Relaxed structures: Pnnm InS(100) on I41/amd TiO2(101)

1 cell of InS(100) on 2 of TiO2(101), with [001] along [010]; the film is strained by −4.3% and −4.3% in the plane and +7.8% along its normal. The learned potential PET-MAD placed the film on the substrate, for up to three pairs of terminations. DFT then relaxed up to 6 Å on each side of the interface, with the rest of the substrate held and the rest of the film rigid, and the same atoms of each slab alone.

The strained slab of Pnnm InS(100) alone (20 In and 20 S atoms), relaxed in r2SCAN+rVV10:
40
Lattice="3.7853 0 0 0 10.2416 0 0 0 40.32" pbc="T T F"
S 1.864 7.369 6.556
In 3.758 7.536 7.993
S 0.004 9.784 9.254
In 3.648 5.451 9.934
S 1.767 3.956 10.655
In 1.899 9.898 10.848
S 1.915 7.508 11.814
In 1.865 2.041 12.279
In 0.022 7.283 13.475
S 3.758 2.567 13.885
S 0.01 9.65 14.256
In 0.003 4.871 14.81
In 1.902 9.991 15.898
S 1.895 4.545 16.463
S 1.891 7.616 16.668
In 1.896 2.169 17.223
In 3.783 7.29 18.32
S 0.004 2.496 18.877
S 0.008 9.666 19.083
In 0.003 4.871 19.648
In 1.902 9.991 20.735
S 1.895 4.545 21.301
S 1.891 7.616 21.505
In 1.896 2.169 22.06
In 3.783 7.29 23.157
S 0.004 2.496 23.714
S 0.008 9.666 23.92
In 0.003 4.871 24.485
In 1.902 9.991 25.573
S 1.895 4.545 26.138
S 1.891 7.616 26.343
In 1.895 2.178 26.87
In 3.781 7.122 27.956
S 0.004 2.426 28.54
S 0.043 9.229 29.344
In 0.002 4.815 29.497
In 1.942 0.376 30.262
S 1.894 4.669 31.099
In 1.901 2.374 32.29
S 0.01 2.205 33.732
